Relaxed structures: Au(111) on Sr-ended SrHfO3(010) (orthorhombic perovskite structure)

The metal film is strained to fit the substrate, and the learned potential PET-MAD placed it. DFT then relaxed the substrate's upper half and the film's two nearest planes, with the rest of the film rigid.

The substrate's slab alone (12 Hf, 36 O and 12 Sr atoms), relaxed in r2SCAN+rVV10:
60
Lattice="5.7537 0 0 0 17.3432 0 0 0 27.6791" pbc="T T F"
O 1.549 1.549 5.503
O 1.328 4.439 5.5
O 1.549 7.33 5.503
O 1.328 10.22 5.5
O 1.549 13.111 5.503
O 1.328 16.001 5.5
Hf 0.057 2.867 5.801
Hf 2.821 5.758 5.801
Hf 0.057 8.648 5.801
Hf 2.821 11.539 5.801
Hf 0.057 14.429 5.801
Hf 2.821 17.32 5.801
O 4.392 1.367 6.042
O 4.238 4.258 6.043
O 4.392 7.149 6.042
O 4.238 10.039 6.043
O 4.392 12.93 6.042
O 4.238 15.82 6.043
O 2.471 0.087 7.725
Sr 2.909 2.738 7.725
O 0.405 2.977 7.725
Sr 5.721 5.629 7.725
O 2.471 5.868 7.725
Sr 2.909 8.519 7.725
O 0.405 8.758 7.725
Sr 5.721 11.41 7.725
O 2.471 11.649 7.725
Sr 2.909 14.3 7.725
O 0.405 14.539 7.725
Sr 5.721 17.191 7.725
O 4.568 1.202 9.552
O 4.065 4.093 9.552
O 4.568 6.984 9.552
O 4.065 9.874 9.552
O 4.568 12.765 9.552
O 4.065 15.655 9.552
Hf 2.861 0.028 9.819
Hf 0.018 2.92 9.819
Hf 2.861 5.809 9.819
Hf 0.018 8.701 9.819
Hf 2.861 11.59 9.819
Hf 0.018 14.482 9.819
O 1.714 1.732 10.037
O 1.167 4.623 10.038
O 1.714 7.514 10.037
O 1.167 10.404 10.038
O 1.714 13.295 10.037
O 1.167 16.185 10.038
Sr 5.637 0.222 11.658
Sr 2.996 3.112 11.658
Sr 5.637 6.003 11.658
Sr 2.996 8.893 11.658
Sr 5.637 11.784 11.658
Sr 2.996 14.674 11.658
O 5.417 2.755 11.81
O 3.22 5.645 11.81
O 5.417 8.536 11.81
O 3.22 11.426 11.81
O 5.417 14.317 11.81
O 3.22 17.207 11.81

The strained film alone (56 Au atoms), relaxed in r2SCAN+rVV10:
56
Lattice="5.7537 0 0 0 17.3432 0 0 0 27.6791" pbc="T T F"
Au 0.513 0.859 13.988
Au 3.39 0.859 13.988
Au 2.157 3.337 13.988
Au 5.034 3.337 13.988
Au 0.924 5.814 13.988
Au 3.801 5.814 13.988
Au 2.568 8.292 13.988
Au 5.444 8.292 13.988
Au 1.335 10.77 13.988
Au 4.211 10.77 13.988
Au 0.102 13.247 13.988
Au 2.979 13.247 13.988
Au 1.746 15.725 13.988
Au 4.622 15.725 13.988
Au 1.977 1.68 16.429
Au 4.854 1.68 16.429
Au 0.744 4.158 16.429
Au 3.621 4.158 16.429
Au 2.388 6.635 16.429
Au 5.264 6.635 16.429
Au 1.155 9.113 16.429
Au 4.032 9.113 16.429
Au 2.799 11.59 16.429
Au 5.676 11.59 16.429
Au 1.566 14.068 16.429
Au 4.443 14.068 16.429
Au 0.333 16.546 16.429
Au 3.21 16.546 16.429
Au 1.817 0.048 18.804
Au 4.694 0.048 18.804
Au 0.584 2.525 18.804
Au 3.461 2.525 18.804
Au 2.228 5.003 18.804
Au 5.105 5.003 18.804
Au 0.995 7.48 18.804
Au 3.872 7.48 18.804
Au 2.639 9.958 18.804
Au 5.516 9.958 18.804
Au 1.406 12.435 18.804
Au 4.283 12.435 18.804
Au 0.173 14.913 18.804
Au 3.05 14.913 18.804
Au 0.447 0.873 21.171
Au 3.324 0.873 21.171
Au 2.091 3.351 21.171
Au 4.968 3.351 21.171
Au 0.858 5.829 21.171
Au 3.735 5.829 21.171
Au 2.502 8.306 21.171
Au 5.379 8.306 21.171
Au 1.269 10.784 21.171
Au 4.146 10.784 21.171
Au 0.036 13.261 21.171
Au 2.913 13.261 21.171
Au 1.68 15.739 21.171
Au 4.557 15.739 21.171
